Relaxed crystal structures

Li6BN3 (R-3m), relaxed in r2SCAN:
{"group": "R-3m", "cell": {"a": 3.552, "c": 26.124}, "sites": [["B", "3a", 0, 0, 0], ["N", "6c", 0, 0, 0.0515], ["N", "3b", 0, 0, 0.5], ["Li", "6c", 0, 0, 0.4284], ["Li", "6c", 0, 0, 0.1519], ["Li", "6c", 0, 0, 0.2827]]}

Li6BeN3 (R-3m), relaxed in r2SCAN:
{"group": "R-3m", "cell": {"a": 3.529, "c": 25.963}, "sites": [["Be", "3a", 0, 0, 0], ["N", "6c", 0, 0, 0.0588], ["N", "3b", 0, 0, 0.5], ["Li", "6c", 0, 0, 0.4202], ["Li", "6c", 0, 0, 0.1365], ["Li", "6c", 0, 0, 0.2822]]}

Li5Be2N3 (P-1), relaxed in r2SCAN:
{"group": "P-1", "cell": {"a": 6.943, "b": 3.591, "c": 8.464, "alpha": 94.6, "beta": 79.24, "gamma": 62.55}, "sites": [["N", "2i", 0.2015, -0.0365, 0.011], ["N", "2i", 0.8209, 0.4009, 0.3036], ["N", "2i", 0.3119, 0.425, 0.325], ["Be", "2i", 0.9263, 0.2194, 0.1007], ["Be", "2i", 0.7774, 0.4677, 0.4895], ["Li", "2i", 0.3417, 0.3708, 0.0626], ["Li", "2i", 0.1984, 0.032, 0.2449], ["Li", "2i", 0.6495, 0.0933, 0.2139], ["Li", "2i", 0.9803, 0.7408, 0.3007], ["Li", "2i", 0.4762, 0.7658, 0.3627]]}

Li6BN3 (R-3), relaxed in r2SCAN:
{"group": "R-3", "cell": {"a": 8.48, "c": 8.518}, "sites": [["B", "6c", 0, 0, 0.3062], ["N", "18f", 0.1995, 0.152, 0.3161], ["Li", "18f", 0.2738, 0.2318, 0.088], ["Li", "18f", 0.2459, 0.1804, 0.5781]]}

Li4BeN2 (P63/mmc), relaxed in r2SCAN:
{"group": "P6_3/mmc", "cell": {"a": 3.585, "c": 11.599}, "sites": [["Be", "2c", "1/3", "2/3", 0.25], ["N", "4f", "1/3", "2/3", 0.1177], ["Li", "4f", "1/3", "2/3", 0.943], ["Li", "4e", 0, 0, 0.1312]]}

Li6BN3 (Pmmm), relaxed in r2SCAN:
{"group": "Pmmm", "cell": {"a": 3.456, "b": 4.977, "c": 6.11}, "sites": [["Li", "2m", 0, 0.2761, 0], ["Li", "4v", 0.5, 0.237, 0.2389], ["B", "1c", 0, 0, 0.5], ["N", "1f", 0.5, 0.5, 0], ["N", "2q", 0, 0, 0.2798]]}

Li10B2N5 (Immm), relaxed in r2SCAN:
{"group": "Immm", "cell": {"a": 3.421, "b": 5.051, "c": 20.943}, "sites": [["N", "2c", 0.5, 0.5, 0], ["N", "4i", 0, 0, 0.0832], ["B", "4i", 0, 0, 0.1468], ["N", "4i", 0, 0, 0.2121], ["Li", "4g", 0, 0.2792, 0], ["Li", "8l", 0, 0.2546, 0.4285], ["Li", "8l", 0, 0.2588, 0.2876]]}
